Relaxed surfaces of Cs2GePb (I41cd)

Miller indices refer to the conventional cell with roughly a = 12.0 Å, c = 19.6 Å. A slab's termination, or an adsorbate's site, needn't be the most stable one. Unless it was free, the lattice is the bulk crystal's, which may come from another functional.

A (112) slab (32 Cs, 16 Ge and 16 Pb atoms), relaxed in r2SCAN with the first 22 atoms held:
64
Lattice="12.9497 0 0 0 17.057 0 0 0 29.2618" pbc="T T F"
Cs 2.408 5.202 12.394
Cs 8.883 7.591 12.394
Ge 7.003 14.051 12.366
Ge 0.528 15.799 12.366
Cs 11.403 4.233 13.097
Ge 6.378 4.574 13.08
Ge 12.853 8.218 13.08
Cs 4.928 8.559 13.097
Cs 7.687 0.938 13.759
Cs 1.212 11.855 13.759
Cs 3.606 2.038 14.608
Cs 10.081 10.755 14.608
Cs 10.041 14.831 14.654
Cs 3.566 15.019 14.654
Cs 12.569 0.907 15.58
Cs 6.094 11.885 15.58
Pb 1.032 4.643 16.1
Pb 7.506 8.15 16.1
Cs 8.719 4.295 16.164
Cs 2.244 8.498 16.164
Pb 0.309 14.269 16.926
Pb 6.784 15.581 16.926
Cs 2.48 3.198 8.92
Cs 8.954 9.595 8.92
Cs 10.916 3.475 9.238
Cs 4.441 9.318 9.238
Pb 6.63 13.085 9.627
Pb 0.155 16.765 9.627
Cs 1.629 12.816 9.65
Cs 8.103 17.034 9.65
Pb 6.066 5.707 10.418
Pb 12.54 7.086 10.418
Cs 10.438 13.664 10.689
Cs 3.963 16.186 10.689
Pb 5.584 2.746 11.016
Pb 12.059 10.047 11.016
Ge 8.121 3.949 11.354
Ge 1.646 8.844 11.354
Pb 11.2 0.4 11.931
Ge 0.947 1.263 11.911
Ge 7.422 11.53 11.911
Pb 4.725 12.392 11.931
Cs 4.903 5.224 16.608
Cs 11.378 7.569 16.608
Ge 8.943 0.314 17.354
Ge 2.469 12.478 17.354
Pb 6.34 1.474 17.642
Pb 12.815 11.319 17.642
Ge 1.855 3.245 18.459
Pb 12.08 4.037 18.462
Pb 5.605 8.756 18.462
Ge 8.33 9.548 18.459
Ge 1.352 5.779 18.688
Ge 7.827 7.014 18.688
Cs 9.84 13.279 19.053
Cs 3.365 16.571 19.053
Ge 1.135 13.194 19.442
Ge 7.61 16.655 19.442
Cs 11.902 0.028 19.563
Cs 5.427 12.765 19.563
Cs 8.757 3.081 20.073
Cs 2.282 9.712 20.073
Cs 4.466 5.063 20.425
Cs 10.941 7.73 20.425

A (100) slab (32 Cs, 16 Ge and 16 Pb atoms), relaxed in r2SCAN with the first 24 atoms held:
64
Lattice="12.0612 0 0 0 19.4893 0 0 0 28.3983" pbc="T T F"
Ge 11.391 5.845 12.293
Ge 0.67 15.59 12.293
Pb 6.807 8.683 12.496
Pb 5.255 18.428 12.496
Cs 7.493 4.765 12.603
Cs 10.642 9.638 12.647
Cs 4.568 14.51 12.603
Cs 1.419 19.382 12.647
Cs 2.994 7.278 12.894
Cs 9.067 17.022 12.894
Cs 4.32 2.405 14.178
Cs 10.351 2.405 14.221
Cs 1.711 12.15 14.221
Cs 7.741 12.15 14.178
Cs 9.024 7.278 15.504
Cs 3.037 17.022 15.504
Cs 1.463 4.765 15.795
Cs 4.611 9.638 15.752
Cs 10.598 14.51 15.795
Cs 7.45 19.382 15.752
Pb 0.776 8.683 15.903
Pb 11.285 18.428 15.903
Ge 5.36 5.845 16.106
Ge 6.701 15.59 16.106
Cs 2.721 3.467 8.64
Cs 9.34 13.211 8.64
Cs 7.383 2.738 8.776
Cs 4.678 12.483 8.776
Cs 9.246 7.488 9.474
Cs 2.815 17.232 9.474
Pb 5.483 8.747 9.723
Cs 1.713 9.573 9.658
Pb 6.578 18.492 9.723
Cs 10.348 19.318 9.658
Pb 10.86 3.909 10.191
Ge 0.712 6.03 10.177
Pb 1.201 13.654 10.191
Ge 11.349 15.775 10.177
Ge 4.859 1.094 10.698
Ge 7.202 10.839 10.698
Ge 7.184 0.868 11.847
Ge 4.877 10.613 11.847
Pb 1.298 3.875 11.988
Pb 10.763 13.62 11.988
Pb 7.329 3.875 16.411
Pb 4.733 13.62 16.411
Ge 1.154 0.868 16.551
Ge 10.908 10.613 16.551
Ge 10.89 1.094 17.701
Ge 1.171 10.839 17.701
Pb 4.829 3.909 18.207
Ge 6.742 6.03 18.221
Pb 7.232 13.654 18.207
Ge 5.319 15.775 18.221
Pb 11.514 8.747 18.675
Cs 7.744 9.573 18.74
Pb 0.547 18.492 18.675
Cs 4.317 19.318 18.74
Cs 3.215 7.488 18.924
Cs 8.846 17.232 18.924
Cs 1.353 2.738 19.622
Cs 10.708 12.483 19.622
Cs 8.752 3.467 19.758
Cs 3.31 13.211 19.758

A (112) slab (32 Cs, 16 Ge and 16 Pb atoms), relaxed in r2SCAN with the first 22 atoms held:
64
Lattice="12.9497 0 0 0 17.057 0 0 0 28.2897" pbc="T T F"
Cs 12.261 0.031 12.125
Cs 5.786 12.762 12.125
Ge 0.761 13.103 12.108
Ge 7.236 16.747 12.108
Cs 8.545 3.327 12.787
Cs 2.07 9.466 12.787
Cs 4.464 2.226 13.636
Cs 10.939 10.566 13.636
Cs 4.424 6.302 13.682
Cs 10.899 6.491 13.682
Cs 0.477 3.357 14.608
Cs 6.952 9.436 14.608
Pb 8.365 13.172 15.128
Pb 1.89 16.678 15.128
Cs 3.102 12.824 15.192
Cs 9.577 17.026 15.192
Pb 7.642 5.74 15.954
Pb 1.167 7.052 15.954
Cs 12.192 13.7 16.019
Cs 5.717 16.15 16.019
Pb 7.143 2.788 16.524
Pb 0.668 10.005 16.524
Cs 12.102 0.913 8.267
Cs 5.627 11.879 8.267
Cs 8.901 4.305 8.645
Cs 2.426 8.488 8.645
Pb 0.796 4.586 8.711
Pb 7.271 8.207 8.711
Pb 0.497 14.115 9.35
Pb 6.972 15.735 9.35
Cs 4.624 4.935 9.503
Cs 11.099 7.858 9.503
Pb 6.468 1.527 10.001
Pb 12.943 11.265 10.001
Ge 9.052 0.293 10.504
Ge 2.577 12.5 10.504
Cs 9.76 13.437 10.752
Cs 3.285 16.412 10.752
Ge 1.659 3.072 10.998
Ge 8.133 9.721 10.998
Pb 11.905 3.946 11.056
Pb 5.43 8.847 11.056
Ge 1.276 5.595 11.377
Ge 7.751 7.198 11.377
Ge 9.742 3.959 16.582
Ge 3.267 8.834 16.582
Pb 12.884 0.192 17.42
Ge 2.556 1.228 17.438
Ge 9.03 11.565 17.438
Pb 6.409 12.601 17.42
Ge 8.826 14.149 17.731
Ge 2.351 15.701 17.731
Cs 4.161 5.114 17.898
Cs 10.636 7.678 17.898
Ge 8.171 4.579 18.543
Ge 1.696 8.214 18.543
Cs 12.846 4.181 18.604
Cs 6.371 8.612 18.604
Cs 9.619 1.105 19.088
Cs 3.144 11.688 19.088
Cs 5.371 1.055 19.573
Cs 11.846 11.738 19.573
Cs 7.722 13.296 20.938
Cs 1.248 16.554 20.938

A (001) slab (32 Cs, 16 Ge and 16 Pb atoms), relaxed in r2SCAN with the first 36 atoms held:
64
Lattice="12.0612 0 0 0 12.0612 0 0 0 35.8693" pbc="T T F"
Cs 1.711 3.037 13.062
Cs 7.741 2.994 13.062
Cs 10.351 9.024 13.062
Cs 4.32 9.067 13.062
Pb 10.749 0.776 14.468
Pb 4.719 5.255 14.468
Pb 7.342 6.807 14.468
Pb 1.312 11.285 14.468
Cs 4.568 1.419 15.422
Cs 10.598 4.611 15.422
Cs 1.463 7.45 15.422
Cs 7.493 10.642 15.422
Ge 0.67 1.109 16.502
Ge 6.701 4.922 16.502
Ge 5.36 7.14 16.502
Ge 11.391 10.952 16.502
Cs 9.067 1.711 17.935
Cs 3.037 4.32 17.935
Cs 9.024 7.741 17.935
Cs 2.994 10.351 17.935
Pb 5.255 1.312 19.34
Pb 11.285 4.719 19.34
Pb 0.776 7.342 19.34
Pb 6.807 10.749 19.34
Cs 1.419 1.463 20.295
Cs 7.45 4.568 20.295
Cs 4.611 7.493 20.295
Cs 10.642 10.598 20.295
Ge 7.14 0.67 21.374
Ge 1.109 5.36 21.374
Ge 10.952 6.701 21.374
Ge 4.922 11.391 21.374
Cs 4.32 2.994 22.807
Cs 10.351 3.037 22.807
Cs 1.711 9.024 22.807
Cs 7.741 9.067 22.807
Cs 2.79 8.048 8.095
Cs 8.82 10.044 8.095
Cs 3.948 2.469 8.846
Cs 9.979 3.561 8.846
Pb 11.215 7.33 9.388
Pb 5.184 10.761 9.388
Pb 7.276 0.998 9.707
Pb 1.246 5.032 9.707
Cs 7.262 7.031 10.769
Cs 1.231 11.061 10.769
Ge 1.167 7.239 11.463
Ge 7.198 10.853 11.463
Ge 5.265 0.422 11.676
Ge 11.295 5.609 11.676
Pb 4.788 6.751 24.242
Pb 10.818 11.341 24.242
Pb 1.309 0.911 24.342
Pb 7.34 5.119 24.342
Cs 7.167 0.93 24.891
Cs 1.137 5.101 24.891
Ge 11.191 1.239 26.282
Ge 5.161 4.792 26.282
Ge 6.638 6.895 26.454
Ge 0.607 11.197 26.454
Cs 3.589 8.933 27.065
Cs 9.619 9.159 27.065
Cs 2.515 2.089 27.674
Cs 8.545 3.942 27.674

A (110) slab (32 Cs, 16 Ge and 16 Pb atoms), relaxed in r2SCAN with the first 34 atoms held:
64
Lattice="12.9497 0 0 -1.7161 12.8355 0 0 0 33.6256" pbc="T T F"
Cs 1.85 9.674 12.454
Cs 8.325 9.674 12.643
Pb 11.543 7.402 13.204
Ge 5.287 11.961 13.422
Cs 8.024 5.516 13.743
Cs 10.476 0.919 13.773
Pb 6.648 1.81 14.302
Ge 11.995 4.83 14.371
Cs 1.386 1.746 14.65
Cs 4.07 4.813 14.711
Ge 0.703 6.724 14.991
Pb 2.988 12.424 15.059
Cs 4.378 8.748 15.588
Cs -0.504 10.568 15.618
Ge 5.695 12.428 15.939
Pb 11.044 6.832 16.157
Cs 8.365 9.72 16.719
Cs 9.223 3.302 16.907
Pb 11.902 0.414 17.469
Ge 6.553 6.01 17.687
Cs 5.236 2.33 18.038
Cs 0.354 4.151 18.007
Ge 1.561 0.306 18.635
Pb 3.846 6.006 18.566
Cs 3.212 11.23 18.914
Cs 0.528 8.163 18.976
Pb 5.79 8.228 19.324
Ge 11.137 11.248 19.255
Cs 9.618 7.337 19.852
Cs 7.166 11.934 19.883
Ge 6.145 5.544 20.203
Pb 12.401 0.984 20.421
Cs 9.183 3.256 20.983
Cs 2.708 3.256 21.171
Cs 2.454 2.728 7.794
Cs 6.422 9.386 8.735
Pb 4.585 6.026 8.826
Ge -0.555 12.466 9.457
Cs 11.505 9.113 9.558
Pb 9.566 12.385 9.795
Ge 7.133 6.017 10.087
Cs 7.771 1.685 10.43
Cs 10.55 4.735 10.485
Pb 0.073 1.85 10.836
Ge 5.36 4.467 11.088
Cs 3.941 0.91 11.487
Cs 1.646 5.365 11.548
Pb 5.075 7.257 11.672
Ge -1.369 12.052 11.868
Ge -0.511 5.634 21.758
Pb 5.933 0.839 21.954
Cs 3.083 7.328 22.139
Cs 0.788 11.783 22.077
Ge 4.502 10.885 22.537
Pb -0.785 8.267 22.789
Cs 9.692 11.152 23.14
Cs 6.913 8.103 23.196
Ge 6.274 12.435 23.538
Pb 10.424 5.968 23.83
Cs 12.363 2.695 24.068
Ge 0.303 6.048 24.169
Pb 3.726 12.444 24.799
Cs 7.28 2.968 24.89
Cs 1.596 9.146 25.831
